Relaxed surfaces of GeFe2Rh (F-43m)

Miller indices refer to the conventional cell with roughly a = 5.9 Å. A slab's termination, or an adsorbate's site, needn't be the most stable one. Unless it was free, the lattice is the bulk crystal's, which may come from another functional.

A (110) slab (10 Fe, 5 Ge and 5 Rh atoms, net moment 29.1 μB), relaxed in r2SCAN:
20
Lattice="4.1573 0 0 0 5.8793 0 0 0 22.6547" pbc="T T F"
Ge 0 5.847 7.056
Fe 2.079 1.391 7.163
Fe 0 2.916 7.166
Rh 2.079 4.414 7.26
Rh 0 1.489 9.232
Fe 0 4.422 9.233
Fe 2.079 0.035 9.261
Ge 2.079 2.96 9.26
Ge 0 0.034 11.327
Fe 2.079 1.498 11.327
Fe 0 2.953 11.327
Rh 2.079 4.423 11.327
Fe 2.079 0.035 13.393
Rh 0 1.489 13.423
Ge 2.079 2.96 13.395
Fe 0 4.422 13.422
Rh 2.079 4.414 15.395
Fe 2.079 1.391 15.492
Fe 0 2.916 15.489
Ge 0 5.847 15.599

A (331) slab (16 Fe, 8 Ge and 8 Rh atoms, net moment 47.3 μB), relaxed in r2SCAN with the first 12 atoms held:
32
Lattice="4.1573 0 0 2.0787 9.0607 0 0 0 24.7933" pbc="T T F"
Rh 2.079 5.246 10.542
Fe 4.157 3.815 10.879
Fe 2.079 2.384 11.216
Ge 4.157 0.954 11.554
Rh 4.157 8.584 11.891
Fe 2.079 7.153 12.228
Fe 4.157 5.723 12.565
Ge 2.079 4.292 12.902
Rh 4.157 2.861 13.24
Fe 2.079 1.431 13.577
Fe 0 0 13.914
Ge 4.157 7.63 14.251
Fe 2.079 1.211 7.384
Ge 2.079 8.87 7.429
Rh 4.157 7.614 7.956
Fe 2.079 6.177 8.208
Fe 4.157 4.732 8.497
Ge 2.079 3.37 8.797
Rh 4.157 1.933 9.023
Fe 2.079 0.483 9.607
Fe 2.079 8.097 9.876
Ge 4.157 6.681 10.23
Rh 2.079 6.206 14.609
Fe 4.157 4.796 14.859
Fe 2.079 3.33 15.271
Ge 4.157 1.817 15.724
Rh 2.079 0.445 15.939
Fe 2.079 8.086 16.297
Fe 4.157 6.667 16.655
Rh 4.157 3.886 17.123
Ge 2.079 5.327 17.093
Fe 2.079 2.465 17.468

A (111) slab (12 Fe, 6 Ge and 6 Rh atoms, net moment 35.4 μB), relaxed in r2SCAN with the first 10 atoms held:
24
Lattice="4.1573 0 0 0 7.2007 0 0 0 24.5233" pbc="T T F"
Fe 0 0 10.564
Fe 2.079 3.6 10.564
Ge 0 2.4 11.413
Ge 2.079 6.001 11.413
Rh 2.079 1.2 12.262
Rh 0 4.8 12.262
Fe 0 0 13.11
Fe 2.079 3.6 13.11
Fe 0 2.4 13.959
Fe 2.079 6.001 13.959
Fe 0 4.826 7.457
Ge 2.079 3.53 8.009
Ge 0 0.045 8.103
Rh 0 2.432 8.844
Rh 2.079 5.962 8.836
Fe 2.079 1.184 9.651
Fe 0 4.82 9.796
Ge 0 4.777 14.74
Ge 2.079 1.235 14.895
Rh 0 7.186 15.598
Rh 2.079 3.652 15.762
Fe 0 2.323 16.378
Fe 2.079 6.102 16.432
Fe 0 4.851 17.181

A (211) slab (18 Fe, 9 Ge and 9 Rh atoms, net moment 53.1 μB), relaxed in r2SCAN with the first 12 atoms held:
36
Lattice="4.1573 0 0 0 10.1833 0 0 0 23.9409" pbc="T T F"
Ge 2.079 0 10.77
Rh 2.079 2.546 10.77
Fe 2.079 5.092 10.77
Fe 2.079 7.637 10.77
Fe 0 1.697 11.97
Fe 0 4.243 11.97
Ge 0 6.789 11.97
Rh 0 9.335 11.97
Fe 2.079 0.849 13.171
Ge 2.079 3.394 13.171
Rh 2.079 5.94 13.171
Fe 2.079 8.486 13.171
Fe 0 5.181 7.205
Ge 0 0.126 7.251
Rh 0 2.636 7.369
Fe 0 7.808 7.363
Ge 2.079 6.657 8.051
Fe 2.079 1.631 8.322
Fe 2.079 4.191 8.308
Rh 2.079 9.229 8.324
Fe 0 0.855 9.605
Ge 0 3.43 9.645
Rh 0 5.983 9.556
Fe 0 8.531 9.625
Ge 0 0.007 14.35
Rh 0 2.542 14.34
Fe 0 5.058 14.317
Fe 0 7.636 14.389
Rh 2.079 9.388 15.631
Fe 2.079 1.76 15.673
Fe 2.079 4.28 15.651
Ge 2.079 6.83 15.706
Rh 0 5.828 16.612
Fe 0 8.405 16.625
Fe 0 0.845 16.779
Ge 0 3.305 16.785
